Relaxed surfaces of Li3CuO3 (P42/mnm)

Miller indices refer to the conventional cell with roughly a = 8.6 Å, c = 3.6 Å. A slab's termination, or an adsorbate's site, needn't be the most stable one. Unless it was free, the lattice is the bulk crystal's, which may come from another functional.

A (101) slab (16 Cu, 48 Li and 48 O atoms), relaxed in r2SCAN+rVV10:
112
Lattice="8.6238 0 0 0 9.3273 0 0 0 26.3639" pbc="T T F"
O 0.956 4.559 7.241
Li 2.759 4.613 7.191
Li 7.803 4.615 7.223
O 3.356 9.222 7.241
Li 1.553 9.277 7.191
Li 5.133 9.279 7.223
Cu 0.968 2.897 7.898
O 2.768 2.925 7.942
O 1.544 7.589 7.942
Cu 3.344 7.561 7.898
Li 5.684 2.808 8.038
O 7.695 2.825 7.962
O 5.241 7.489 7.962
Li 7.252 7.471 8.038
Li 3.212 1.235 8.548
Li 1.1 5.898 8.548
O 5.796 1.07 8.571
Cu 7.62 1.091 8.61
O 0.842 1.155 8.555
O 7.139 5.733 8.571
O 3.47 5.819 8.555
Cu 5.316 5.755 8.61
O 5.301 4.088 9.316
O 7.634 8.751 9.316
Li 3.417 3.856 9.428
Li 7.207 4.014 9.43
Li 0.895 8.52 9.428
Li 5.729 8.678 9.43
Li 1.448 1.385 10.399
Li 5.194 1.556 10.367
Li 2.864 6.048 10.399
Li 7.742 6.219 10.367
O 3.339 1.29 10.476
O 0.973 5.954 10.476
Li 5.432 4.194 11.216
O 7.767 4.205 11.233
Cu 0.998 4.29 11.174
O 2.81 4.291 11.178
O 5.169 8.868 11.233
Li 7.503 8.857 11.216
O 1.502 8.955 11.178
Cu 3.313 8.954 11.174
O 5.85 2.483 11.896
Cu 7.658 2.481 11.918
O 0.894 2.565 11.871
Li 3.091 2.559 11.871
Cu 5.277 7.145 11.918
O 7.086 7.146 11.896
Li 1.221 7.223 11.871
O 3.418 7.229 11.871
Li 5.764 0.719 12.637
O 7.663 0.812 12.607
Li 7.172 5.382 12.637
O 5.272 5.475 12.607
Li 0.903 0.548 12.719
Li 3.409 5.212 12.719
Li 5.214 2.911 13.644
Li 7.721 7.575 13.644
Li 1.452 2.741 13.727
Li 2.86 7.404 13.727
O 3.351 2.647 13.757
O 0.96 7.311 13.757
Cu 3.347 0.978 14.446
Cu 0.965 5.642 14.446
O 5.206 0.894 14.493
Li 7.402 0.9 14.493
O 1.538 0.977 14.467
O 2.774 5.64 14.467
Li 5.533 5.563 14.493
O 7.73 5.557 14.493
O 0.857 3.918 15.13
Li 3.191 3.929 15.148
Li 1.121 8.593 15.148
O 3.455 8.582 15.13
O 5.814 3.832 15.185
Cu 7.625 3.833 15.19
Cu 5.31 8.496 15.19
O 7.122 8.495 15.185
O 7.651 2.169 15.888
O 5.285 6.833 15.888
Li 0.882 1.904 15.997
Li 5.76 2.075 15.964
Li 3.43 6.567 15.997
Li 7.176 6.738 15.964
Li 1.417 4.108 16.934
Li 5.206 4.267 16.936
Li 2.895 8.772 16.934
Li 7.729 8.93 16.936
O 3.322 4.035 17.048
O 0.989 8.699 17.048
Li 7.524 2.225 17.816
O 5.154 2.304 17.809
O 1.485 2.39 17.793
Cu 3.308 2.368 17.753
Li 5.412 6.888 17.816
Cu 1.004 7.031 17.753
O 7.782 6.968 17.809
O 2.827 7.053 17.793
Li 1.372 0.652 18.326
Li 2.94 5.315 18.326
O 7.08 0.534 18.422
O 3.383 0.634 18.402
O 5.856 5.198 18.422
O 0.929 5.297 18.402
Cu 5.28 0.562 18.465
Cu 7.656 5.225 18.465
Li 0.821 3.508 19.14
O 7.668 3.564 19.123
Li 3.491 8.171 19.14
O 5.267 8.228 19.123
Li 5.865 3.51 19.172
Li 7.071 8.173 19.172

A (001) slab (12 Cu, 36 Li and 36 O atoms), relaxed in r2SCAN+rVV10:
84
Lattice="8.6238 0 0 0 8.6238 0 0 0 23.0237" pbc="T T F"
Li 5.126 1.388 7.118
Li 1.531 1.531 7.059
O 3.338 1.52 7.085
O 1.52 3.338 7.085
Cu 3.335 3.335 7.069
O 5.207 3.417 7.127
Li 7.236 3.498 7.118
Li 1.388 5.126 7.118
O 3.417 5.207 7.127
Cu 5.289 5.289 7.069
O 7.104 5.286 7.085
O 5.286 7.104 7.085
Li 7.092 7.092 7.059
Li 3.498 7.236 7.118
O 0.875 0.875 8.785
Li 3.125 0.878 8.834
O 5.834 0.981 8.835
Cu 7.642 0.982 8.824
O 7.643 2.789 8.835
Li 0.878 3.125 8.834
Li 7.746 5.499 8.834
O 0.981 5.834 8.835
Cu 0.982 7.642 8.824
O 2.789 7.643 8.835
Li 5.499 7.746 8.834
O 7.749 7.749 8.785
Li 5.726 2.898 8.901
Li 2.898 5.726 8.901
Li 5.203 1.204 10.629
Li 1.438 1.438 10.586
O 3.343 1.521 10.618
O 1.521 3.343 10.618
Cu 3.331 3.331 10.639
Li 7.42 3.421 10.629
Li 1.204 5.203 10.629
Cu 5.293 5.293 10.639
O 7.102 5.281 10.618
O 5.281 7.102 10.618
Li 7.186 7.186 10.586
Li 3.421 7.42 10.629
O 5.188 3.435 10.67
O 3.435 5.188 10.67
O 0.876 0.876 12.354
Li 3.108 0.891 12.395
O 5.833 0.969 12.406
Cu 7.643 0.981 12.385
O 7.654 2.79 12.406
Li 5.75 2.874 12.438
Li 0.891 3.108 12.395
Li 7.733 5.516 12.395
Li 2.874 5.75 12.438
O 0.969 5.833 12.406
Cu 0.981 7.643 12.385
O 2.79 7.654 12.406
Li 5.516 7.733 12.395
O 7.747 7.747 12.354
Li 1.414 1.414 14.123
Li 7.21 7.21 14.123
Li 5.189 1.187 14.189
O 3.331 1.523 14.189
O 1.523 3.331 14.189
Cu 3.33 3.33 14.199
O 5.187 3.437 14.239
Li 7.437 3.434 14.189
Li 1.187 5.189 14.189
O 3.437 5.187 14.239
Cu 5.294 5.294 14.199
O 7.101 5.293 14.189
O 5.293 7.101 14.189
Li 3.434 7.437 14.189
Li 2.924 0.814 15.906
O 0.895 0.895 15.897
O 5.832 0.974 15.939
O 7.65 2.792 15.939
Li 0.814 2.924 15.906
Li 7.81 5.7 15.906
O 0.974 5.832 15.939
O 2.792 7.65 15.939
O 7.729 7.729 15.897
Li 5.7 7.81 15.906
Cu 7.647 0.977 15.955
Li 5.843 2.78 15.964
Li 2.78 5.843 15.964
Cu 0.977 7.647 15.955

A (201) slab (16 Cu, 48 Li and 48 O atoms), relaxed in r2SCAN+rVV10:
112
Lattice="8.6238 0 0 0 11.1749 0 0 0 26.3188" pbc="T T F"
Li 2.786 7.826 7.258
O 0.958 7.902 7.348
Li 7.801 8.053 7.346
O 3.416 9.347 8.276
O 6.899 9.341 8.339
Li 1.451 9.415 8.311
O 2.742 6.422 8.443
Cu 0.946 6.45 8.422
Li 5.709 6.324 8.538
O 7.681 6.406 8.51
Cu 5.158 9.194 8.472
Li 1.533 3.376 8.633
Li 5.115 3.366 8.636
O 3.337 3.332 8.681
O 0.828 4.967 9.547
Li 3.203 4.994 9.534
O 5.79 4.848 9.587
Cu 7.612 4.91 9.629
O 5.251 7.806 9.58
Li 7.163 7.884 9.642
Li 3.349 7.711 9.661
Cu 3.332 1.948 9.813
O 1.527 1.97 9.836
Li 7.747 10.238 9.794
O 5.228 1.911 9.89
Li 7.232 1.913 9.959
O 0.993 10.032 10.017
Li 2.907 10.169 9.961
O 7.634 3.525 10.793
Li 1.086 0.526 10.912
Li 5.721 3.468 10.927
Cu 5.315 0.442 11.017
O 7.142 0.417 10.988
O 3.467 0.513 10.998
Li 0.876 3.259 11.021
Li 5.189 5.85 11.17
Cu 1.023 8.66 11.188
O 2.836 8.677 11.213
Li 1.442 5.653 11.279
Li 5.311 8.575 11.326
O 7.797 8.589 11.26
O 3.338 5.596 11.373
Li 7.179 10.125 12.22
O 5.291 10.236 12.182
O 5.866 7.138 12.397
Cu 7.673 7.149 12.426
O 0.912 7.218 12.365
Li 3.059 7.205 12.372
Li 3.413 10.078 12.353
O 1.514 4.21 12.55
Cu 3.327 4.208 12.533
Li 7.714 1.33 12.587
O 5.186 4.142 12.615
Li 7.463 4.139 12.6
O 0.951 1.144 12.741
Li 2.844 1.237 12.675
Li 5.78 5.667 13.644
O 7.673 5.76 13.578
Li 1.161 2.765 13.719
O 3.438 2.763 13.704
Li 0.91 5.574 13.732
Cu 5.297 2.697 13.786
O 7.11 2.694 13.769
Cu 0.951 10.93 13.892
O 2.758 10.941 13.922
Li 5.565 10.875 13.947
Li 5.211 8.001 13.966
O 7.712 10.861 13.954
O 3.333 7.843 14.137
Li 1.445 7.954 14.098
O 5.286 1.308 14.946
Li 7.182 1.251 15.04
Li 3.313 9.504 14.993
Li 3.435 1.054 15.149
O 5.788 9.402 15.106
Cu 7.601 9.419 15.131
O 0.827 9.49 15.059
Li 7.748 3.645 15.297
O 5.157 6.391 15.321
O 1.482 6.488 15.33
Cu 3.309 6.462 15.302
Li 2.903 3.436 15.392
Li 7.538 6.378 15.407
O 0.99 3.38 15.526
O 7.631 8.047 16.302
Li 1.392 4.991 16.36
O 3.396 4.994 16.428
Li 5.717 7.911 16.358
O 7.097 4.935 16.483
Cu 5.292 4.957 16.506
Li 0.877 7.841 16.524
Cu 1.011 1.994 16.69
O 2.834 2.056 16.732
Li 1.461 10.195 16.677
O 3.372 10.274 16.738
Li 5.275 10.368 16.658
Li 5.421 1.91 16.785
O 7.796 1.937 16.772
O 5.287 3.573 17.637
Li 3.508 3.539 17.683
Li 7.091 3.528 17.686
O 0.943 0.499 17.809
Li 2.915 0.58 17.781
Cu 3.466 8.885 17.847
O 5.882 0.482 17.876
Cu 7.678 0.454 17.897
O 1.725 8.738 17.98
O 5.208 8.733 18.043
Li 7.173 8.664 18.007
Li 0.823 10.026 18.972
O 7.666 10.178 18.971
Li 5.838 10.253 19.061
